Relaxed structures: Fm-3m MgSe(100) on P-4m2 Si3Ge(110) [diamond structure (100)]

2 cells of MgSe(100) on 1 of Si3Ge(110), with [010] along [1-10]; the film is strained by +0.8% and +0.4% in the plane and −0.1% along its normal. The learned potential PET-MAD placed the film on the substrate, for up to three pairs of terminations. DFT then relaxed up to 6 Å on each side of the interface, with the rest of the substrate held and the rest of the film rigid, and the same atoms of each slab alone.

The interface (9 Ge, 4 H, 14 Mg, 14 Se and 27 Si atoms), relaxed in r2SCAN+rVV10:
68
Lattice="5.4703 0 0 0 5.496 0 0 0 57.6" pbc="T T F"
H 3.181 0.549 7.208
H 4.9 2.248 7.202
Si 4.038 1.404 8.075
H 0.775 4.768 8.454
H 1.963 3.562 8.588
Ge 5.4 0.074 9.436
Si 2.776 2.713 9.494
Si 1.348 1.402 10.809
Si 4.125 4.102 10.809
Si 0.007 2.755 12.188
Ge 2.729 5.493 12.173
Si 4.098 1.408 13.543
Si 1.374 4.09 13.553
Ge 0 0 14.917
Si 2.735 2.748 14.917
Si 1.368 1.401 16.284
Si 4.103 4.095 16.284
Ge 2.735 0 17.652
Si 0 2.748 17.652
Si 4.103 1.401 19.019
Si 1.368 4.095 19.019
Ge 0 0 20.387
Si 2.735 2.748 20.387
Si 1.368 1.401 21.755
Si 4.103 4.095 21.755
Ge 2.735 0 23.122
Si 0 2.748 23.122
Si 4.103 1.401 24.49
Si 1.368 4.095 24.49
Ge 0 0 25.857
Si 2.735 2.748 25.857
Si 1.372 1.393 27.237
Si 4.096 4.082 27.22
Si 5.437 2.723 28.578
Ge 2.707 5.442 28.611
Si 4.113 1.342 29.966
Si 1.313 4.026 30.042
Ge 0.406 0.451 31.382
Si 2.699 2.622 31.358
Si 4.673 3.906 31.834
Se 5.395 2.905 33.987
Mg 2.635 2.771 34.101
Se 2.697 0.059 34.212
Mg 5.443 0.161 34.175
Mg 2.661 0.099 36.827
Se 2.625 2.853 36.846
Se 5.395 0.162 36.862
Mg 5.351 2.92 36.907
Se 2.643 0.129 39.581
Mg 5.378 0.129 39.581
Mg 2.643 2.877 39.581
Se 5.378 2.877 39.581
Mg 2.643 0.129 42.303
Se 5.378 0.129 42.303
Se 2.643 2.877 42.303
Mg 5.378 2.877 42.303
Se 2.643 0.129 45.025
Mg 5.378 0.129 45.025
Mg 2.643 2.877 45.025
Se 5.378 2.877 45.025
Se 5.378 0.127 47.705
Se 2.643 2.875 47.705
Mg 2.647 0.132 47.808
Mg 5.382 2.88 47.808
Mg 5.386 0.129 50.328
Mg 2.651 2.877 50.328
Se 2.65 0.125 50.538
Se 5.385 2.873 50.538

The strained slab of Fm-3m MgSe(100) alone (14 Mg and 14 Se atoms), relaxed in r2SCAN+rVV10:
28
Lattice="5.4703 0 0 0 5.496 0 0 0 30.24" pbc="T T F"
Se 5.432 2.702 6.868
Se 2.697 5.45 6.868
Mg 2.697 2.702 7.097
Mg 5.432 5.45 7.097
Mg 5.433 2.702 9.615
Mg 2.698 5.45 9.615
Se 2.697 2.702 9.707
Se 5.432 5.45 9.707
Mg 2.698 2.704 12.398
Se 5.433 2.704 12.398
Se 2.698 5.452 12.398
Mg 5.433 5.452 12.398
Se 2.698 2.704 15.12
Mg 5.433 2.704 15.12
Mg 2.698 5.452 15.12
Se 5.433 5.452 15.12
Mg 2.698 2.704 17.842
Se 5.433 2.704 17.842
Se 2.698 5.452 17.842
Mg 5.433 5.452 17.842
Se 2.698 2.701 20.522
Se 5.433 5.449 20.522
Mg 5.437 2.706 20.625
Mg 2.702 5.454 20.625
Mg 2.706 2.704 23.145
Mg 5.441 5.452 23.145
Se 5.44 2.699 23.355
Se 2.705 5.447 23.355
